Relaxed structures from a DFT study of an adatom of Sb on free-standing monolayer 1T-HfS2

They can include metastable forms and reference structures, such as a clean host or a free molecule. Learned potentials proposed many of the starting structures, and made any amorphous part.

A slab (Hf36S72Sb, charge +1, net moment 2 μB), relaxed in HSE06:
109
Lattice="21.8967 0 0 -10.9484 18.9631 0 0 0 19" pbc="T T F"
S 1.81 1.052 6.861
S 5.482 1.055 6.887
S 9.127 1.052 6.904
S 12.77 1.052 6.904
S 16.414 1.055 6.888
S 20.086 1.052 6.861
S 0 4.186 6.864
S 3.708 4.237 6.856
S 7.311 4.214 6.915
S 10.948 4.214 6.922
S 14.586 4.214 6.916
S 18.189 4.237 6.857
S -1.838 7.365 6.888
S 1.838 7.365 6.888
S 5.489 7.37 6.916
S 9.129 7.367 6.935
S 12.768 7.367 6.935
S 16.408 7.37 6.916
S -3.659 10.522 6.904
S 0 10.525 6.89
S 3.659 10.522 6.904
S 7.308 10.52 6.922
S 10.948 10.519 6.935
S 14.589 10.52 6.922
S -5.481 13.678 6.904
S -1.827 13.684 6.895
S 1.827 13.684 6.895
S 5.481 13.678 6.904
S 9.126 13.669 6.916
S 12.77 13.669 6.916
S -7.305 16.833 6.887
S -3.649 16.845 6.89
S 0 16.848 6.895
S 3.649 16.845 6.89
S 7.304 16.833 6.887
S 10.948 16.778 6.855
Hf 1.922 3.206 8.2
Hf 19.975 3.206 8.2
Hf 10.948 18.842 8.197
Hf 5.516 3.149 8.343
Hf 16.381 3.149 8.343
Hf 9.135 3.151 8.349
Hf 12.762 3.151 8.349
Hf 0 6.322 8.293
Hf 3.67 6.347 8.343
Hf 18.227 6.347 8.343
Hf -1.822 9.481 8.32
Hf 1.822 9.481 8.32
Hf 5.481 9.481 8.349
Hf 16.416 9.481 8.349
Hf -3.647 12.633 8.331
Hf 0 12.635 8.326
Hf 3.647 12.633 8.331
Hf 7.295 12.622 8.349
Hf 14.602 12.622 8.349
Hf -5.465 15.789 8.321
Hf -1.822 15.79 8.326
Hf 1.822 15.79 8.326
Hf 5.465 15.789 8.321
Hf 9.103 15.758 8.342
Hf 12.794 15.758 8.342
Hf -7.289 18.947 8.291
Hf -3.642 18.946 8.32
Hf 0 18.949 8.33
Hf 3.642 18.946 8.32
Hf 7.289 18.947 8.291
Hf 7.31 6.317 8.364
Hf 10.948 6.314 8.372
Hf 14.587 6.317 8.364
Hf 9.126 9.47 8.372
Hf 12.77 9.47 8.372
Hf 10.948 12.619 8.364
S 0 2.094 9.69
S 3.622 2.106 9.72
S 18.274 2.106 9.72
S -1.82 5.228 9.721
S 1.82 5.228 9.721
S 0 8.401 9.747
S -9.146 17.919 9.719
S -5.489 17.908 9.746
S 5.489 17.908 9.746
S 9.146 17.919 9.719
S 7.296 2.087 9.774
S 10.948 2.088 9.78
S 14.6 2.087 9.774
S 9.122 5.25 9.795
S 12.775 5.25 9.795
S 5.467 5.253 9.775
S 16.43 5.253 9.776
S -3.64 8.42 9.774
S 3.64 8.42 9.774
S 7.292 8.42 9.795
S 10.948 8.418 9.807
S 14.605 8.42 9.796
S -5.467 11.582 9.78
S -1.821 11.575 9.761
S 1.821 11.575 9.761
S 5.467 11.582 9.78
S 9.118 11.583 9.796
S 12.778 11.583 9.796
S -7.292 14.746 9.774
S -3.65 14.743 9.761
S 0 14.739 9.76
S 3.65 14.743 9.761
S 7.292 14.746 9.774
S 10.948 14.748 9.775
S -1.829 17.898 9.76
S 1.829 17.898 9.76
Sb 0.001 2.091 12.145

A slab (Hf36S72Sb, charge +1), relaxed in HSE06:
109
Lattice="21.8967 0 0 -10.9484 18.9631 0 0 0 19" pbc="T T F"
S 1.803 13.683 7.149
S 5.515 1.089 7.162
S 9.134 1.066 7.169
S 12.779 1.075 7.182
S 16.423 1.084 7.23
S 3.701 4.231 7.161
S 7.332 4.233 7.172
S 10.979 4.236 7.201
S 1.8 7.349 7.202
S 5.49 7.377 7.168
S 9.158 7.39 7.201
S -3.666 10.526 7.247
S -0.025 10.515 7.19
S 3.639 10.519 7.156
S 7.321 10.53 7.181
S -1.855 13.685 7.19
S 5.474 13.685 7.152
S 9.15 13.681 7.23
S -3.684 16.847 7.203
S -0.019 16.855 7.157
S 3.64 16.861 7.152
S 7.299 16.856 7.176
S -0.028 4.15 7.317
S 14.63 4.226 7.262
S 18.25 4.195 7.3
S -1.834 7.34 7.27
S 12.802 7.391 7.26
S 16.439 7.365 7.285
S 10.974 10.557 7.263
S 14.598 10.554 7.285
S -5.509 13.705 7.271
S 12.758 13.707 7.301
S -7.369 16.864 7.318
S 1.727 0.997 7.359
S 20.142 1.029 7.386
S 10.963 16.929 7.386
Hf 3.739 0.09 8.558
Hf 1.947 3.193 8.557
Hf 5.552 3.206 8.632
Hf 9.157 3.171 8.611
Hf 12.773 3.162 8.647
Hf 7.324 6.345 8.611
Hf 3.669 6.36 8.616
Hf 1.821 9.483 8.604
Hf 5.478 9.493 8.589
Hf 9.124 9.481 8.647
Hf -0.007 12.638 8.606
Hf 3.635 12.636 8.575
Hf 7.277 12.638 8.608
Hf -1.825 15.798 8.605
Hf 1.813 15.793 8.575
Hf 5.451 15.789 8.584
Hf 9.082 15.776 8.642
Hf 3.635 18.946 8.608
Hf 7.255 18.94 8.641
Hf -3.606 18.96 8.617
Hf 0.011 18.961 8.589
Hf 16.386 3.151 8.739
Hf 19.979 3.17 8.717
Hf -3.649 6.342 8.744
Hf 0.016 6.312 8.698
Hf 10.962 6.329 8.663
Hf 14.599 6.324 8.712
Hf -5.473 9.482 8.7
Hf -1.82 9.48 8.659
Hf 12.776 9.481 8.712
Hf -7.281 12.632 8.745
Hf -3.649 12.647 8.66
Hf 10.922 12.615 8.74
Hf 12.735 15.718 8.718
Hf -5.474 15.821 8.699
Hf 10.852 18.908 8.991
S 7.33 2.117 10.048
S 5.498 5.29 10.047
S 3.658 8.442 10.039
S 1.825 11.589 10.028
S 5.45 11.586 10.027
S 0.001 14.749 10.029
S 3.629 14.737 10.011
S -1.809 17.91 10.04
S 1.811 17.89 10.027
S 3.714 2.145 10.053
S 10.947 2.093 10.053
S 14.567 2.069 10.099
S 1.887 5.269 10.062
S 9.123 5.267 10.059
S 12.762 5.254 10.106
S -3.633 8.444 10.138
S 0.022 8.437 10.086
S 7.286 8.434 10.052
S 10.931 8.425 10.106
S 14.603 8.431 10.141
S -5.452 11.594 10.139
S -1.811 11.597 10.074
S 9.075 11.581 10.1
S 7.245 14.726 10.052
S -3.631 14.763 10.087
S 5.427 17.875 10.052
S -5.442 17.963 10.063
S 18.227 2.072 10.155
S -1.811 5.258 10.155
S 16.417 5.263 10.154
S 12.766 11.586 10.155
S 10.908 14.749 10.156
S -7.3 14.766 10.156
S 8.925 17.795 10.162
S 0.162 2.232 10.253
S -8.935 17.987 10.254
Sb 0.678 0.392 11.851

A slab (Hf36S72Sb, net moment 1 μB), relaxed in HSE06:
109
Lattice="21.8967 0 0 -10.9484 18.9631 0 0 0 19" pbc="T T F"
S 9.11 1.085 7.242
S 12.76 1.076 7.224
S 0.013 16.844 7.233
S 5.459 1.092 7.33
S 16.394 1.094 7.257
S 7.256 4.255 7.342
S 10.922 4.264 7.274
S 14.598 4.25 7.271
S 12.755 7.415 7.326
S 16.448 7.372 7.326
S -3.628 10.508 7.317
S 14.585 10.541 7.341
S -5.483 13.688 7.309
S -1.805 13.669 7.275
S 1.857 13.664 7.328
S 3.684 16.828 7.306
S -3.655 16.855 7.253
S 18.31 4.196 7.394
S -1.786 7.339 7.402
S 1.811 7.346 7.45
S 5.442 7.392 7.429
S 9.094 7.431 7.385
S 0.023 10.5 7.36
S 3.658 10.529 7.42
S 10.921 10.582 7.437
S 12.729 13.737 7.45
S -7.333 16.855 7.367
S 0.007 4.166 7.531
S 3.575 4.196 7.472
S 7.298 10.588 7.478
S 5.516 13.694 7.457
S 7.385 16.799 7.516
S 20.207 0.991 7.616
S 9.125 13.809 7.619
S 1.661 0.993 7.662
S 10.884 16.933 7.783
Hf 10.928 0.013 8.644
Hf 7.295 0.006 8.698
Hf 14.548 0.011 8.692
Hf 18.152 0.065 8.672
Hf 9.118 3.169 8.706
Hf 12.755 3.176 8.671
Hf 16.395 3.201 8.742
Hf 14.587 6.338 8.726
Hf -5.464 9.479 8.749
Hf -3.637 12.638 8.711
Hf 0.002 12.636 8.747
Hf -5.427 15.816 8.742
Hf -1.811 15.807 8.671
Hf 1.814 15.806 8.707
Hf 3.65 0.033 8.784
Hf 5.476 3.171 8.812
Hf -3.643 6.317 8.801
Hf 7.291 6.327 8.815
Hf 10.941 6.333 8.757
Hf -1.818 9.472 8.793
Hf 1.82 9.474 8.847
Hf 12.78 9.49 8.806
Hf -7.275 12.637 8.78
Hf 3.645 12.652 8.833
Hf 20.051 3.121 8.937
Hf -0.007 6.296 8.914
Hf 3.634 6.312 8.881
Hf 5.462 9.486 8.871
Hf 9.111 9.483 8.884
Hf 10.945 12.623 8.905
Hf -9.025 15.809 8.893
Hf 5.447 15.837 8.853
Hf 1.814 3.122 8.993
Hf 7.284 12.655 8.959
Hf 9.108 15.815 9.182
Hf 10.932 18.849 9.437
S 10.949 2.103 10.106
S 14.546 2.119 10.123
S -3.605 14.749 10.139
S -0.012 14.77 10.14
S -1.798 17.91 10.099
S 1.783 17.93 10.11
S 7.34 2.091 10.168
S 18.116 2.128 10.236
S 9.14 5.248 10.19
S 12.77 5.256 10.15
S 16.382 5.279 10.19
S -3.663 8.44 10.214
S 10.971 8.408 10.243
S 14.616 8.419 10.194
S -5.438 11.587 10.181
S -1.829 11.608 10.183
S 1.795 11.611 10.24
S -7.186 14.718 10.243
S 3.585 14.781 10.23
S -5.375 17.897 10.17
S 5.353 17.979 10.182
S 3.727 2.088 10.306
S -1.875 5.292 10.316
S 5.498 5.26 10.27
S 3.639 8.438 10.301
S 7.295 8.415 10.291
S -0.02 8.456 10.281
S 5.43 11.592 10.325
S 12.836 11.565 10.261
S 1.831 5.292 10.363
S 9.134 11.574 10.353
S 7.19 14.761 10.433
S -8.766 17.841 10.426
S -0.031 2.176 10.526
S 11.135 14.641 10.479
S 8.659 18.153 10.505
Sb 10.34 16.94 11.776

A slab (Hf36S72Sb, charge -1, net moment 2 μB), relaxed in HSE06:
109
Lattice="21.8967 0 0 -10.9484 18.9631 0 0 0 19" pbc="T T F"
S 10.948 4.21 7.047
S 5.478 7.372 7.04
S 9.124 7.376 7.038
S 12.772 7.376 7.038
S 16.419 7.372 7.039
S -3.649 10.539 7.029
S 0 10.533 7.023
S 3.649 10.538 7.03
S 7.303 10.547 7.037
S 14.593 10.547 7.037
S -1.827 13.7 7.036
S 1.827 13.7 7.035
S 5.452 1.049 7.12
S 16.446 1.049 7.122
S 9.118 1.052 7.067
S 12.778 1.052 7.066
S 3.67 4.2 7.079
S 7.291 4.203 7.073
S 14.606 4.203 7.072
S 18.227 4.199 7.079
S -1.819 7.358 7.052
S 1.819 7.358 7.052
S 10.948 10.557 7.053
S -5.481 13.711 7.057
S 5.481 13.711 7.057
S 9.13 13.73 7.099
S 12.767 13.729 7.099
S -7.318 16.872 7.122
S -3.66 16.86 7.067
S 0 16.858 7.051
S 3.66 16.86 7.067
S 7.318 16.873 7.123
S 0 4.158 7.159
S 1.713 0.991 7.344
S 20.183 0.991 7.345
S 10.948 16.996 7.327
Hf 10.948 -0.001 8.493
Hf 1.921 3.189 8.531
Hf 9.133 3.162 8.499
Hf 12.764 3.163 8.499
Hf 19.976 3.189 8.531
Hf -3.66 6.342 8.498
Hf 0 6.313 8.516
Hf 3.66 6.342 8.499
Hf 7.305 6.323 8.48
Hf 10.948 6.321 8.477
Hf 14.592 6.323 8.479
Hf -1.825 9.477 8.46
Hf 1.824 9.477 8.461
Hf 5.481 9.486 8.461
Hf 9.125 9.481 8.47
Hf 12.772 9.48 8.47
Hf 16.415 9.485 8.46
Hf -3.651 12.64 8.471
Hf 0 12.638 8.464
Hf 3.651 12.64 8.471
Hf 10.948 12.643 8.52
Hf -7.301 12.65 8.495
Hf 7.301 12.65 8.494
Hf -5.481 15.802 8.521
Hf -1.825 15.8 8.483
Hf 1.825 15.8 8.482
Hf 5.48 15.801 8.521
Hf -3.646 18.956 8.516
Hf 3.646 18.957 8.515
Hf 5.508 3.161 8.555
Hf 16.389 3.161 8.556
Hf 9.135 15.812 8.582
Hf 12.762 15.812 8.581
Hf -7.294 18.96 8.589
Hf 7.293 18.96 8.595
Hf 0 0.007 9.089
S 10.948 2.099 9.933
S 5.489 5.29 9.941
S 9.128 5.273 9.923
S 12.768 5.273 9.923
S 16.407 5.291 9.94
S -3.653 8.447 9.913
S 0 8.444 9.911
S 3.653 8.447 9.913
S 7.299 8.433 9.906
S 10.948 8.428 9.911
S 14.598 8.433 9.905
S -5.463 11.577 9.909
S -1.821 11.583 9.898
S 1.821 11.583 9.898
S 5.463 11.577 9.909
S 9.115 11.571 9.928
S 12.782 11.571 9.927
S -3.632 14.731 9.922
S 0 14.735 9.911
S 3.632 14.731 9.921
S -1.811 17.894 9.932
S 1.811 17.894 9.931
S 3.684 2.131 10.018
S 7.326 2.099 9.964
S 14.571 2.099 9.964
S 18.213 2.132 10.02
S -1.856 5.316 9.957
S 1.856 5.316 9.957
S -7.262 14.709 9.971
S 7.261 14.709 9.971
S 10.948 14.703 10.007
S -5.426 17.888 9.98
S 5.425 17.887 9.981
S 0.001 2.41 10.133
S -8.933 17.792 10.14
S 8.934 17.792 10.142
Sb 0.004 0.821 11.977

A slab (Hf36S72Sb, charge -1), relaxed in HSE06:
109
Lattice="21.8967 0 0 -10.9484 18.9631 0 0 0 19" pbc="T T F"
S 5.466 7.342 7.21
S 9.126 7.326 7.188
S 12.786 7.344 7.207
S 1.813 7.364 7.245
S 16.441 7.365 7.242
S 7.288 10.527 7.168
S 10.965 10.527 7.168
S -3.641 10.577 7.244
S -0.001 10.577 7.245
S 3.636 10.569 7.216
S 14.617 10.569 7.213
S 9.128 13.685 7.22
S 7.285 4.148 7.303
S 10.966 4.148 7.301
S 14.62 4.166 7.346
S -1.821 7.37 7.27
S -1.821 13.745 7.321
S -5.468 13.759 7.327
S 1.826 13.76 7.329
S 5.46 13.778 7.312
S 12.794 13.776 7.31
S 9.126 1.009 7.392
S -0.04 4.154 7.417
S 3.63 4.163 7.353
S 18.295 4.156 7.413
S -3.664 16.867 7.41
S 0.022 16.866 7.411
S 5.412 1.002 7.456
S 12.841 1.002 7.454
S -7.33 16.9 7.489
S 3.688 16.9 7.492
S 7.291 17.017 7.607
S 10.964 17.015 7.604
S 1.676 0.954 7.695
S 16.579 0.952 7.693
S 20.076 0.946 7.878
Hf 7.296 6.313 8.649
Hf 10.956 6.313 8.647
Hf 5.471 9.466 8.605
Hf 9.127 9.467 8.579
Hf 12.782 9.466 8.604
Hf -3.657 6.339 8.73
Hf 0.013 6.338 8.732
Hf 3.637 6.308 8.69
Hf 14.615 6.31 8.686
Hf -5.475 9.491 8.651
Hf -1.821 9.493 8.665
Hf 1.832 9.491 8.654
Hf -7.3 12.649 8.705
Hf 3.657 12.649 8.708
Hf 7.289 12.615 8.651
Hf 10.965 12.615 8.651
Hf -3.648 12.655 8.726
Hf 0.006 12.655 8.727
Hf 9.128 15.728 8.687
Hf 16.441 3.138 8.848
Hf 5.466 3.157 8.801
Hf 9.126 3.153 8.759
Hf 12.786 3.157 8.797
Hf -1.821 15.81 8.82
Hf 1.81 3.137 8.859
Hf -5.494 15.81 8.855
Hf 1.852 15.81 8.858
Hf 5.524 15.801 8.898
Hf 12.732 15.799 8.894
Hf -3.66 18.959 8.851
Hf 0.018 18.96 8.85
Hf 3.607 0.003 8.987
Hf 14.647 0.005 8.986
Hf -1.823 3.219 8.983
Hf 18.349 0.016 9.476
Hf 21.809 0.011 9.47
S 7.31 8.435 10.043
S 10.944 8.435 10.042
S 9.127 11.526 10.049
S 5.491 5.319 10.143
S 9.127 5.306 10.114
S 12.763 5.32 10.14
S -3.654 8.481 10.112
S 0.009 8.48 10.113
S 3.667 8.459 10.078
S 14.587 8.458 10.075
S 5.484 11.535 10.082
S 12.771 11.536 10.081
S -5.477 11.568 10.124
S -1.822 11.58 10.137
S 1.834 11.568 10.126
S 7.315 2.137 10.236
S 10.939 2.138 10.234
S -1.823 5.431 10.242
S 1.853 5.385 10.187
S 16.398 5.384 10.182
S 7.309 14.576 10.194
S 10.946 14.578 10.194
S -7.285 14.67 10.247
S -3.637 14.711 10.23
S -0.006 14.712 10.231
S 3.686 2.169 10.323
S 14.568 2.172 10.317
S 3.643 14.671 10.25
S -5.435 17.887 10.33
S -1.821 17.902 10.273
S 1.792 17.889 10.331
S 0.091 2.466 10.508
S 18.155 2.464 10.502
S 9.118 17.298 10.545
S -9.035 17.799 10.517
S 5.395 17.806 10.519
Sb 20.108 0.377 11.832

A slab (Hf36S72Sb, charge +2, net moment 1 μB), relaxed in rev-vdW-DF2:
109
Lattice="21.7761 0 0 -10.888 18.8586 0 0 0 19" pbc="T T F"
S 1.845 1.064 7.157
S 5.527 1.104 7.229
S 19.909 1.093 7.161
S 3.721 4.234 7.226
S 10.902 16.694 7.165
S 7.25 16.757 7.227
S 9.092 1.073 7.309
S 12.697 1.075 7.312
S 16.3 1.081 7.277
S -0.018 4.149 7.284
S 7.302 4.216 7.32
S 18.076 4.225 7.281
S -1.837 7.322 7.304
S 1.819 7.326 7.274
S 5.476 7.338 7.308
S -3.65 10.466 7.313
S -0.009 10.47 7.277
S 3.638 10.467 7.281
S 7.28 10.459 7.313
S 12.697 13.544 7.286
S -5.466 13.608 7.308
S -1.826 13.616 7.278
S 1.808 13.617 7.269
S 5.447 13.605 7.263
S 9.087 13.576 7.28
S -7.305 16.768 7.29
S -3.635 16.77 7.278
S -0.005 16.775 7.282
S 3.618 16.773 7.263
S 10.901 4.211 7.355
S 14.503 4.209 7.353
S 9.098 7.335 7.355
S 12.704 7.335 7.38
S 16.313 7.331 7.351
S 10.897 10.457 7.355
S 14.505 10.464 7.353
Hf 10.835 18.829 8.383
Hf 3.748 0.075 8.562
Hf 1.938 3.209 8.557
Hf 19.826 3.205 8.632
Hf 12.689 15.568 8.64
Hf 0.004 6.297 8.719
Hf 3.65 6.336 8.736
Hf -1.809 9.437 8.734
Hf 1.811 9.438 8.716
Hf 5.447 9.442 8.748
Hf -3.62 12.574 8.736
Hf -0.001 12.572 8.725
Hf 3.618 12.57 8.715
Hf 7.239 12.562 8.729
Hf -5.433 15.714 8.724
Hf -1.809 15.708 8.718
Hf 1.807 15.707 8.715
Hf 5.424 15.704 8.687
Hf 9.041 15.677 8.664
Hf 3.61 18.847 8.727
Hf -3.576 18.852 8.739
Hf 0.013 18.855 8.748
Hf 7.209 18.85 8.661
Hf 12.691 3.147 8.803
Hf 16.272 3.143 8.795
Hf 5.521 3.188 8.758
Hf 9.102 3.152 8.793
Hf -3.649 6.33 8.798
Hf 7.281 6.307 8.792
Hf 10.896 6.291 8.836
Hf 14.507 6.291 8.833
Hf 9.071 9.417 8.804
Hf 12.702 9.418 8.835
Hf 16.33 9.428 8.79
Hf -7.231 12.533 8.802
Hf 10.858 12.52 8.799
S 9.141 17.852 10.036
S 0.054 2.055 10.086
S 3.611 2.087 10.098
S 18.179 2.069 10.149
S 1.829 5.188 10.124
S 7.267 14.694 10.148
S -5.48 17.849 10.129
S 5.471 17.806 10.146
S -9.083 17.881 10.091
S 7.255 2.086 10.208
S 10.89 2.074 10.236
S 14.521 2.063 10.229
S -1.802 5.191 10.164
S 5.433 5.241 10.207
S 16.347 5.225 10.246
S -3.608 8.39 10.231
S 0.008 8.363 10.176
S 3.618 8.385 10.189
S 7.241 8.394 10.236
S -5.425 11.537 10.233
S -1.809 11.527 10.184
S 1.813 11.522 10.171
S 5.434 11.539 10.186
S 9.047 11.543 10.232
S 12.698 11.543 10.25
S -7.293 14.702 10.171
S -3.64 14.683 10.179
S -0.002 14.667 10.171
S 3.636 14.672 10.158
S 10.88 14.709 10.154
S -1.816 17.8 10.191
S 1.823 17.795 10.185
S 9.065 5.234 10.256
S 12.705 5.226 10.274
S 10.878 8.389 10.275
S 14.532 8.389 10.27
Sb 0.68 0.394 11.843

A slab (Hf36S72Sb, charge +1, net moment 2 μB), relaxed in rev-vdW-DF2:
109
Lattice="21.7761 0 0 -10.888 18.8586 0 0 0 19" pbc="T T F"
S 1.815 1.04 6.852
S 5.517 1.089 6.865
S 9.091 1.061 6.946
S 16.315 1.061 6.945
S 19.888 1.089 6.865
S -0.018 4.196 6.904
S 3.648 4.196 6.904
S 7.279 4.198 6.945
S 18.126 4.198 6.945
S -1.828 7.332 6.931
S 1.815 7.336 6.913
S 5.458 7.332 6.931
S -3.638 10.466 6.931
S -0.003 10.475 6.921
S 3.632 10.475 6.921
S 7.267 10.466 6.931
S 10.891 10.455 6.944
S 14.514 10.455 6.944
S 12.703 13.536 6.863
S -5.448 13.601 6.904
S -1.813 13.619 6.913
S 1.815 13.623 6.922
S 5.442 13.619 6.913
S 9.077 13.601 6.903
S -7.264 16.766 6.851
S -3.615 16.776 6.905
S 0.005 16.776 6.932
S 3.624 16.776 6.932
S 7.244 16.776 6.904
S 10.893 16.766 6.851
S 12.703 1.061 6.957
S 10.895 4.194 6.973
S 14.51 4.194 6.972
S 9.085 7.327 6.956
S 12.703 7.325 6.972
S 16.32 7.327 6.956
Hf 3.726 0.055 8.196
Hf 21.68 0.056 8.196
Hf 12.703 15.604 8.194
Hf 1.815 3.155 8.316
Hf -5.434 15.709 8.317
Hf 9.063 15.709 8.316
Hf 10.899 0.001 8.398
Hf 14.506 0.001 8.398
Hf 9.084 3.149 8.414
Hf 12.703 3.146 8.428
Hf 16.322 3.149 8.414
Hf -1.832 3.178 8.382
Hf 5.462 3.178 8.382
Hf -3.636 6.295 8.397
Hf 0.002 6.295 8.357
Hf 3.627 6.295 8.357
Hf 7.266 6.295 8.397
Hf 10.891 6.284 8.428
Hf 14.514 6.284 8.428
Hf -5.44 9.419 8.397
Hf -1.812 9.43 8.375
Hf 1.815 9.433 8.368
Hf 5.441 9.431 8.375
Hf 9.069 9.419 8.397
Hf 12.703 9.417 8.413
Hf -7.237 12.539 8.38
Hf 10.866 12.539 8.38
Hf -3.62 12.569 8.357
Hf 0.003 12.57 8.368
Hf 3.626 12.57 8.368
Hf 7.249 12.57 8.357
Hf -1.808 15.708 8.358
Hf 1.815 15.712 8.376
Hf 5.437 15.708 8.358
Hf -3.59 18.856 8.382
Hf 7.219 18.856 8.382
S -9.073 17.81 9.687
S 0.011 2.053 9.756
S 3.618 2.053 9.756
S 7.245 2.087 9.833
S 18.161 2.087 9.833
S -1.8 5.238 9.832
S 1.815 5.215 9.796
S 5.43 5.238 9.832
S -3.62 8.387 9.843
S 0.005 8.376 9.818
S 3.625 8.376 9.818
S 7.25 8.387 9.843
S -5.438 11.537 9.831
S -1.817 11.531 9.818
S 1.815 11.524 9.819
S 5.446 11.531 9.818
S 9.067 11.537 9.831
S 12.703 11.54 9.832
S -7.29 14.698 9.756
S -3.65 14.679 9.796
S -0.007 14.666 9.819
S 3.636 14.666 9.818
S 7.279 14.679 9.796
S 10.919 14.698 9.755
S -5.486 17.821 9.757
S -1.823 17.798 9.832
S 1.815 17.8 9.844
S 5.452 17.798 9.832
S 9.115 17.821 9.757
S 10.884 2.086 9.864
S 14.521 2.086 9.864
S 9.063 5.24 9.863
S 12.703 5.238 9.879
S 16.342 5.24 9.863
S 10.882 8.39 9.863
S 14.523 8.39 9.863
Sb -9.073 17.797 12.149

A slab (Hf36S72Sb, net moment 1 μB), relaxed in rev-vdW-DF2:
109
Lattice="21.7761 0 0 -10.888 18.8586 0 0 0 19" pbc="T T F"
S -3.633 10.475 7.048
S 0 10.47 7.041
S 3.634 10.475 7.048
S -1.818 13.621 7.046
S 1.819 13.62 7.046
S 5.433 1.052 7.121
S 9.07 1.052 7.081
S 12.706 1.052 7.081
S 16.344 1.052 7.121
S 0 4.139 7.15
S 3.67 4.181 7.089
S 7.251 4.18 7.101
S 10.888 4.191 7.083
S 14.525 4.18 7.101
S 18.106 4.181 7.089
S -1.811 7.313 7.074
S 1.811 7.312 7.074
S 5.451 7.327 7.071
S 9.077 7.332 7.077
S 12.699 7.332 7.077
S 16.325 7.327 7.071
S 7.266 10.483 7.065
S 10.888 10.496 7.082
S 14.51 10.483 7.065
S -5.453 13.631 7.069
S 5.453 13.631 7.069
S 9.081 13.643 7.107
S 12.695 13.643 7.107
S -7.274 16.771 7.104
S -3.641 16.764 7.073
S 0 16.765 7.057
S 3.641 16.764 7.073
S 7.275 16.772 7.104
S 1.712 0.982 7.29
S 20.064 0.982 7.289
S 10.889 16.888 7.281
Hf 9.084 3.142 8.535
Hf 12.693 3.142 8.535
Hf 1.915 3.166 8.501
Hf 19.861 3.165 8.5
Hf -3.639 6.313 8.54
Hf 3.64 6.314 8.541
Hf 7.266 6.293 8.53
Hf 10.888 6.294 8.535
Hf 14.511 6.294 8.53
Hf -1.816 9.433 8.491
Hf 1.816 9.433 8.491
Hf 5.454 9.441 8.502
Hf 9.074 9.438 8.519
Hf 12.702 9.437 8.518
Hf 16.322 9.441 8.503
Hf -7.261 12.587 8.526
Hf -3.633 12.573 8.501
Hf 0 12.572 8.49
Hf 3.633 12.573 8.501
Hf 7.262 12.587 8.526
Hf -5.456 15.714 8.542
Hf -1.816 15.71 8.504
Hf 1.816 15.71 8.503
Hf 5.456 15.714 8.542
Hf -3.626 18.841 8.528
Hf 3.627 18.841 8.527
Hf 0 18.85 8.514
Hf 5.481 3.137 8.597
Hf 16.296 3.137 8.596
Hf 0 6.286 8.557
Hf 10.888 12.581 8.561
Hf 9.088 15.725 8.577
Hf 12.689 15.725 8.577
Hf -7.252 18.852 8.575
Hf 7.252 18.852 8.575
Hf -10.888 18.856 9.017
S -1.81 11.522 9.942
S 1.81 11.522 9.942
S 0 14.657 9.948
S 3.638 2.114 10.039
S 7.282 2.08 10.004
S 10.888 2.084 9.982
S 14.494 2.08 10.004
S 18.138 2.114 10.038
S 9.077 5.241 9.982
S 12.7 5.241 9.982
S -1.842 5.266 9.985
S 1.842 5.266 9.985
S 5.453 5.259 9.995
S 16.323 5.259 9.994
S -3.628 8.402 9.961
S 0 8.398 9.96
S 3.628 8.403 9.962
S 7.256 8.391 9.969
S 10.888 8.388 9.973
S 14.52 8.391 9.968
S -5.432 11.521 9.959
S 5.432 11.521 9.959
S 9.063 11.517 9.982
S 12.713 11.517 9.982
S -7.231 14.642 10.004
S 7.231 14.642 10.004
S 10.888 14.642 10.04
S -3.615 14.655 9.961
S 3.615 14.656 9.961
S -5.406 17.796 10.005
S -1.804 17.796 9.967
S 1.805 17.796 9.967
S 5.407 17.796 10.005
S 0 2.373 10.121
S -8.897 17.714 10.142
S 8.897 17.714 10.142
Sb -0.001 0.758 11.959
